Relaxed crystal structures

Cs3Ti2O2Br7 (Cmcm), relaxed in r2SCAN:
{"group": "Cmcm", "cell": {"a": 7.605, "b": 13.387, "c": 18.446}, "sites": [["Cs", "4c", 0, 0.0454, 0.25], ["Cs", "8f", 0, 0.3427, 0.0776], ["Ti", "8f", 0, 0.6711, 0.1764], ["O", "8g", 0.1604, 0.6853, 0.25], ["Br", "4c", 0, 0.476, 0.25], ["Br", "8f", 0, 0.8362, 0.1208], ["Br", "16h", 0.2368, 0.5988, 0.0906]]}

Cs3MgTiBr9 (P6322), relaxed in r2SCAN:
{"group": "P6_322", "cell": {"a": 13.126, "c": 6.462}, "sites": [["Cs", "6g", 0.3356, 0, 0], ["Mg", "2b", 0, 0, 0.25], ["Ti", "2c", "1/3", "2/3", 0.25], ["Br", "6g", 0.8385, 0, 0], ["Br", "12i", 0.1758, 0.6663, 0.026]]}

Rb3MgTiBr9 (P6322), relaxed in r2SCAN:
{"group": "P6_322", "cell": {"a": 12.809, "c": 6.396}, "sites": [["Rb", "6g", 0.3362, 0, 0], ["Mg", "2b", 0, 0, 0.25], ["Ti", "2c", "1/3", "2/3", 0.25], ["Br", "6g", 0.8347, 0, 0], ["Br", "12i", 0.1718, 0.6657, 0.0243]]}

Cs3Ti2S2Br7 (Cmcm), relaxed in r2SCAN:
{"group": "Cmcm", "cell": {"a": 7.68, "b": 13.12, "c": 18.578}, "sites": [["Cs", "4c", 0, 0.0092, 0.25], ["Cs", "8f", 0, 0.3385, 0.0819], ["Ti", "8f", 0, 0.6842, 0.1669], ["S", "8g", 0.2112, 0.7333, 0.25], ["Br", "4c", 0, 0.5044, 0.25], ["Br", "8f", 0, 0.8371, 0.0915], ["Br", "16h", 0.2336, 0.5958, 0.0902]]}

K3MgTiBr9 (P63), relaxed in r2SCAN:
{"group": "P6_3", "cell": {"a": 12.511, "c": 6.589}, "sites": [["K", "6c", 0.3602, 0.0111, 0], ["Mg", "2a", 0, 0, 0.4377], ["Ti", "2b", "1/3", "2/3", 0.1915], ["Br", "6c", 0.8743, 0.0647, 0.1895], ["Br", "6c", 0.1697, 0.6705, 0.9779], ["Br", "6c", 0.4996, 0.6707, 0.4162]]}

Rb3MgTiBr9 (P63), relaxed in r2SCAN:
{"group": "P6_3", "cell": {"a": 12.781, "c": 6.463}, "sites": [["Rb", "6c", 0.3401, 0.0045, 0], ["Mg", "2a", 0, 0, 0.312], ["Ti", "2b", "1/3", "2/3", 0.2148], ["Br", "6c", 0.8361, 0.0023, 0.0635], ["Br", "6c", 0.1706, 0.6643, 0.9931], ["Br", "6c", 0.4951, 0.6682, 0.441]]}

Rb3MgTiBr9 (P3m1), relaxed in r2SCAN:
{"group": "P3m1", "cell": {"a": 7.547, "c": 9.259}, "sites": [["Rb", "1a", 0, 0, 0.99], ["Rb", "1b", "1/3", "2/3", 0.6905], ["Rb", "1c", "2/3", "1/3", 0.3813], ["Ti", "1b", "1/3", "2/3", 0.1987], ["Mg", "1c", "2/3", "1/3", 0.8101], ["Br", "3d", 0.4928, 0.5072, 0.0308], ["Br", "3d", 0.176, 0.824, 0.3428], ["Br", "3d", 0.8358, 0.1642, 0.6916]]}

Rb3MgTiBr9 (P-31m), relaxed in r2SCAN:
{"group": "P-31m", "cell": {"a": 12.836, "c": 6.392}, "sites": [["Rb", "6k", 0.3359, 0, 0.2363], ["Mg", "1a", 0, 0, 0], ["Mg", "1b", 0, 0, 0.5], ["Ti", "2c", "1/3", "2/3", 0], ["Br", "6k", 0.8349, 0, 0.2506], ["Br", "12l", 0.1727, 0.6663, 0.2266]]}
